Relaxed structures: Fm-3m Rb2Se(110) on I-42d CuGaSe2(110)

2 cells of Rb2Se(110) on 2 of CuGaSe2(110), with [001] along [1-10]; the film is strained by −1.0% and −2.3% in the plane and +1.7% along its normal. The learned potential PET-MAD placed the film on the substrate, for up to three pairs of terminations. DFT then relaxed up to 6 Å on each side of the interface, with the rest of the substrate held and the rest of the film rigid, and the same atoms of each slab alone.

The interface (24 Cu, 24 Ga, 28 Rb and 62 Se atoms), relaxed in r2SCAN+rVV10:
138
Lattice="4.6083 6.4309 0 -8.9742 6.4309 0 0 0 56" pbc="T T F"
Se -3.401 2.473 7.014
Se -5.584 8.904 7.014
Se -7.938 5.701 7.356
Se -1.146 5.7 7.356
Ga -5.898 6.819 7.934
Ga 0.893 6.819 7.934
Cu -1.494 3.41 7.959
Cu -3.676 9.841 7.959
Cu -6.474 9.459 9.156
Cu 0.317 9.459 9.156
Se 0.098 2.423 9.368
Se -4.485 5.522 9.364
Se 2.306 5.522 9.364
Ga -2.25 6.434 9.353
Ga 4.541 6.435 9.353
Se -2.085 8.853 9.368
Ga -1.067 3.226 11.324
Se -7.863 5.647 11.344
Se -1.071 5.647 11.344
Cu -5.586 6.423 11.309
Cu 1.205 6.423 11.309
Se -5.537 8.832 11.3
Se 1.254 8.832 11.3
Ga -3.25 9.657 11.324
Cu 0 0 13.303
Se 0.021 2.399 13.318
Ga -4.487 3.215 13.303
Ga 2.304 3.215 13.303
Se -4.448 5.639 13.287
Se 2.343 5.639 13.287
Cu -2.183 6.431 13.303
Se -2.161 8.83 13.318
Se -3.356 2.424 15.296
Cu -1.091 3.215 15.28
Se -1.07 5.615 15.265
Ga -5.579 6.431 15.28
Ga 1.213 6.431 15.28
Se -5.539 8.855 15.296
Cu -3.274 9.646 15.28
Se -3.253 12.045 15.265
Se 0.039 2.424 17.243
Se -2.144 8.855 17.243
Ga 0 0 17.258
Cu -4.487 3.215 17.258
Cu 2.304 3.215 17.258
Se -4.466 5.615 17.274
Se 2.326 5.615 17.274
Ga -2.183 6.431 17.258
Ga -1.091 3.215 19.236
Cu -5.579 6.431 19.236
Cu 1.213 6.431 19.236
Se -5.557 8.83 19.221
Se 1.234 8.83 19.221
Ga -3.274 9.646 19.236
Se -7.843 5.639 19.252
Se -1.052 5.639 19.252
Cu 0 0 21.214
Se 0.021 2.399 21.229
Ga -4.487 3.215 21.214
Ga 2.304 3.215 21.214
Se -4.448 5.639 21.199
Se 2.343 5.639 21.199
Cu -2.183 6.431 21.214
Se -2.161 8.83 21.229
Se -3.356 2.424 23.207
Cu -1.091 3.215 23.192
Se -1.07 5.615 23.177
Ga -5.579 6.431 23.192
Ga 1.213 6.431 23.192
Se -5.539 8.855 23.207
Cu -3.274 9.646 23.192
Se -3.253 12.045 23.177
Se 0.037 2.438 25.11
Ga -2.185 6.471 25.131
Se -2.157 8.879 25.116
Ga 0.018 0.026 25.153
Se -4.444 5.606 25.21
Se 2.357 5.608 25.209
Cu -6.662 9.634 25.217
Cu 0.125 9.631 25.208
Ga -1.2 3.218 27.037
Ga -3.408 9.662 27.047
Se -7.705 5.644 27.086
Se -0.929 5.643 27.05
Se -5.646 8.773 27.235
Se 1.161 8.781 27.213
Cu 1.492 6.382 27.343
Cu -5.281 6.388 27.354
Cu -2.716 6.611 28.25
Cu 4.149 6.548 28.373
Se -0.117 2.406 28.999
Se -2.278 8.861 28.973
Ga -6.751 9.528 29.342
Ga 0.069 9.6 29.291
Se 2.371 5.493 29.4
Se -4.395 5.572 29.451
Rb -0.683 5.473 30.502
Rb -7.286 5.287 30.945
Se 0.221 8.701 31.467
Se -6.656 8.678 31.595
Rb -1.363 1.203 31.77
Rb -3.444 8.114 31.917
Rb -3.74 3.982 34.371
Se -2.534 10.418 34.526
Rb -5.922 10.493 34.481
Rb -7.941 7.261 34.658
Rb -1.044 7.323 34.654
Se 2.233 7.279 34.843
Rb -1.349 2.421 37.467
Rb -5.836 5.636 37.467
Se -2.42 5.664 37.47
Rb 0.995 5.69 37.467
Se -6.908 8.879 37.47
Rb -3.492 8.905 37.467
Rb -3.553 4.082 40.342
Rb -1.289 7.244 40.341
Rb -8.04 7.298 40.342
Se 2.127 7.272 40.344
Rb -5.776 10.459 40.341
Se -2.36 10.487 40.344
Rb -1.349 2.421 43.216
Rb -5.836 5.636 43.216
Se -2.42 5.664 43.219
Rb 0.995 5.69 43.216
Se -6.908 8.879 43.219
Rb -3.492 8.905 43.216
Rb -3.561 4.074 46.04
Rb -8.048 7.289 46.04
Rb -1.285 7.252 46.047
Rb -5.772 10.467 46.047
Se 2.118 7.272 46.198
Se -2.369 10.488 46.198
Se -2.429 5.659 48.792
Se -6.916 8.875 48.792
Rb -1.296 2.498 49.006
Rb 0.934 5.602 49.002
Rb -5.783 5.713 49.006
Rb -3.553 8.817 49.002

The strained slab of Fm-3m Rb2Se(110) alone (28 Rb and 14 Se atoms), relaxed in r2SCAN+rVV10:
42
Lattice="4.6083 6.4309 0 -8.9742 6.4309 0 0 0 30.72" pbc="T T F"
Rb -1.332 2.49 6.701
Rb 0.897 5.59 6.699
Rb -5.816 5.71 6.703
Rb -3.588 8.803 6.699
Se -2.463 5.648 6.91
Se -6.952 8.866 6.908
Se 2.085 7.257 9.516
Se -2.403 10.473 9.514
Rb -3.602 4.054 9.663
Rb -1.32 7.24 9.658
Rb -8.084 7.271 9.66
Rb -5.808 10.452 9.658
Rb -1.385 2.402 12.482
Rb -5.872 5.618 12.482
Se -2.456 5.646 12.485
Rb 0.959 5.672 12.483
Se -6.943 8.861 12.485
Rb -3.528 8.887 12.483
Rb -3.588 4.064 15.357
Rb -1.324 7.226 15.357
Rb -8.075 7.279 15.357
Se 2.092 7.254 15.36
Rb -5.811 10.441 15.357
Se -2.396 10.469 15.36
Rb -1.385 2.402 18.231
Rb -5.872 5.618 18.231
Se -2.456 5.646 18.235
Rb 0.959 5.672 18.232
Se -6.943 8.861 18.235
Rb -3.528 8.887 18.232
Rb -3.597 4.056 21.056
Rb -1.321 7.233 21.062
Rb -8.084 7.271 21.056
Rb -5.808 10.449 21.062
Se 2.083 7.254 21.214
Se -2.404 10.469 21.214
Se -2.464 5.641 23.807
Se -6.952 8.857 23.807
Rb -1.332 2.48 24.021
Rb 0.898 5.584 24.018
Rb -5.819 5.695 24.021
Rb -3.589 8.799 24.018
